Relaxed crystal structures

LaAuSeS (Pbcm), relaxed in r2SCAN+rVV10:
{"group": "Pbcm", "cell": {"a": 6.29, "b": 7.465, "c": 7.92}, "sites": [["La", "4d", 0.1567, 0.0362, 0.25], ["Au", "4c", 0.5045, 0.25, 0], ["S", "4c", 0.9177, 0.25, 0], ["Se", "4d", 0.3704, 0.4196, 0.25]]}

LaAuSe2 (Pa-3), relaxed in r2SCAN+rVV10:
{"group": "Pa-3", "cell": {"a": 7.472}, "sites": [["La", "4a", 0, 0, 0], ["Au", "4b", 0.5, 0.5, 0.5], ["Se", "8c", 0.3117, 0.3117, 0.3117]]}

LaAuSe2 (P2/c), relaxed in PBEsol:
{"group": "P2/c", "cell": {"a": 4.099, "b": 11.866, "c": 5.982, "beta": 133.05}, "sites": [["La", "2e", 0, 0.3427, 0.25], ["Au", "2a", 0, 0, 0], ["Se", "2e", 0, 0.5986, 0.25], ["Se", "2f", 0.5, 0.1623, 0.25]]}

La2PtSe4 (I-42d), relaxed in PBEsol:
{"group": "I-42d", "cell": {"a": 9.62, "c": 8.901}, "sites": [["Pt", "4a", 0, 0, 0], ["La", "8d", 0.2808, 0.25, 0.125], ["Se", "16e", 0.0512, 0.2405, 0.9106]]}

La2CuAuSe4 (P2/c), relaxed in r2SCAN+rVV10:
{"group": "P2/c", "cell": {"a": 7.779, "b": 6.531, "c": 7.612, "beta": 90.82}, "sites": [["La", "4g", 0.249, 0.1735, 0.4583], ["Cu", "2e", 0, 0.544, 0.25], ["Au", "2f", 0.5, 0.4979, 0.25], ["Se", "2e", 0, 0.9101, 0.25], ["Se", "2f", 0.5, 0.9197, 0.25], ["Se", "4g", 0.2269, 0.3874, 0.0954]]}

La2CuAuSe4 (P2/c), relaxed in PBEsol:
{"group": "P2/c", "cell": {"a": 7.703, "b": 6.427, "c": 7.548, "beta": 90.95}, "sites": [["La", "4g", 0.248, 0.1748, 0.4592], ["Cu", "2e", 0, 0.5375, 0.25], ["Au", "2f", 0.5, 0.5041, 0.25], ["Se", "2e", 0, 0.9074, 0.25], ["Se", "2f", 0.5, 0.9203, 0.25], ["Se", "4g", 0.2277, 0.3803, 0.0918]]}

La2CuAuSe4 (P21212), relaxed in r2SCAN+rVV10:
{"group": "P2_12_12", "cell": {"a": 7.641, "b": 7.813, "c": 6.49}, "sites": [["La", "4c", 0.2101, 0.2477, 0.3281], ["Cu", "2a", 0, 0, 0.9605], ["Au", "2b", 0, 0.5, 0.0035], ["Se", "2a", 0, 0, 0.5933], ["Se", "2b", 0, 0.5, 0.5783], ["Se", "4c", 0.1522, 0.7699, 0.1155]]}

La2CuAuSe4 (Pma2), relaxed in r2SCAN+rVV10:
{"group": "Pma2", "cell": {"a": 7.769, "b": 7.669, "c": 6.484}, "sites": [["La", "2c", 0.25, 0.2104, 0], ["La", "2c", 0.25, 0.708, 0.3445], ["Cu", "2a", 0, 0, 0.6347], ["Au", "2b", 0, 0.5, 0.6726], ["Se", "2a", 0, 0, 0.2614], ["Se", "2b", 0, 0.5, 0.0876], ["Se", "2c", 0.25, 0.3241, 0.5488], ["Se", "2c", 0.25, 0.862, 0.7799]]}
